Relaxed point defects in Co3Ga5Ni4 (Pmm2)

Each is one defect in a periodic cell, named by the atoms that it adds and removes. Nearby atoms may have rearranged, and its site needn't be the most stable one. Unless it was free, the lattice is the bulk crystal's, which may come from another functional.

One Co vacancy (Co23Ga40Ni32, net moment 39.2 μB), relaxed in r2SCAN:
95
Lattice="5.8177 -8.022 0 0 -16.0439 0 0 0 -12.1276" pbc="T T T"
Co 4.373 -22.063 -12.124
Co 2.911 -20.056 -12.084
Co 5.815 -20.054 -12.084
Co 4.354 -18.047 -12.124
Co 0.025 -16.044 -12.055
Co 2.884 -16.044 -12.055
Co 4.354 -14.041 -12.124
Co 2.911 -12.032 -12.084
Co 5.815 -12.034 -12.084
Co 4.373 -10.025 -12.124
Co 0.004 -8.022 -12.104
Co 2.905 -8.022 -12.104
Ga 2.86 -17.961 -10.151
Ga 0.049 -14.127 -10.151
Ga 2.86 -14.127 -10.151
Ga 0.049 -1.917 -10.151
Co 4.363 -20.055 -10.139
Co 4.405 -16.044 -10.123
Co 1.454 -12.084 -10.127
Co 4.363 -12.033 -10.139
Ga 0.011 -10.042 -10.139
Ga 2.898 -10.042 -10.139
Co 1.454 -8.022 -10.127
Co 4.322 -8.022 -10.123
Ga 0.011 -6.002 -10.139
Ga 2.898 -6.002 -10.139
Co 1.454 -3.96 -10.127
Ga 0.046 -16.044 -8.178
Ga 2.863 -16.044 -8.178
Ni 4.404 -22.078 -8.092
Ga 5.806 -20.039 -8.109
Ni 4.322 -18.031 -8.092
Ni 4.322 -14.056 -8.092
Ni 1.454 -14.002 -8.05
Ga 2.921 -12.017 -8.109
Ga 5.806 -12.049 -8.109
Ni 1.454 -10.028 -8.067
Ni 4.404 -10.01 -8.092
Ga 0 -8.022 -8.095
Ga 2.909 -8.022 -8.095
Ni 1.454 -6.016 -8.067
Ga 2.921 -4.027 -8.109
Ni 1.454 -2.042 -8.05
Ni 1.454 -16.044 -6.157
Ni 4.363 -20.055 -6.095
Ni 4.344 -16.044 -6.099
Ni 1.454 -12.011 -6.085
Ni 4.363 -12.033 -6.095
Ni 1.454 -8.022 -6.076
Ni 4.382 -8.022 -6.099
Ni 1.454 -4.033 -6.085
Ga 2.906 -18.053 -6.038
Ga 5.801 -18.041 -6.049
Ga 0.003 -14.035 -6.038
Ga 2.906 -14.035 -6.038
Ga 5.801 -14.047 -6.049
Ga 2.926 -10.019 -6.049
Ga 2.926 -6.025 -6.049
Ga 0.003 -2.009 -6.038
Ni 4.375 -22.065 -4.009
Ga 5.813 -20.046 -4.026
Ni 4.352 -18.044 -4.009
Ga 0.02 -16.044 -4.04
Ga 2.889 -16.044 -4.04
Ga 5.803 -16.044 -4.025
Ni 1.454 -14.025 -4.015
Ni 4.352 -14.043 -4.009
Ga 2.914 -12.024 -4.026
Ga 5.813 -12.042 -4.026
Ni 1.454 -10.023 -4.026
Ni 4.375 -10.022 -4.009
Ga 2.923 -8.022 -4.025
Ni 1.454 -6.021 -4.026
Ga 2.914 -4.02 -4.026
Ni 1.454 -2.019 -4.015
Ni 4.363 -20.055 -2
Ga 2.906 -18.057 -1.975
Ga 5.809 -18.04 -1.97
Ni 1.454 -16.044 -1.988
Ni 4.336 -16.044 -2.005
Ga 0.002 -14.031 -1.975
Ga 2.906 -14.031 -1.975
Ga 5.809 -14.047 -1.97
Ni 1.454 -12.015 -2.006
Ni 4.363 -12.033 -2
Ga 2.917 -10.018 -1.97
Ni 1.454 -8.022 -2.03
Ni 4.391 -8.022 -2.005
Ga 2.917 -6.025 -1.97
Ni 1.454 -4.029 -2.006
Ga 0.002 -2.013 -1.975
Co 1.454 -18.047 -0.029
Co 1.454 -14.041 -0.029
Co 1.454 -10.032 -0.014
Co 1.454 -6.012 -0.014
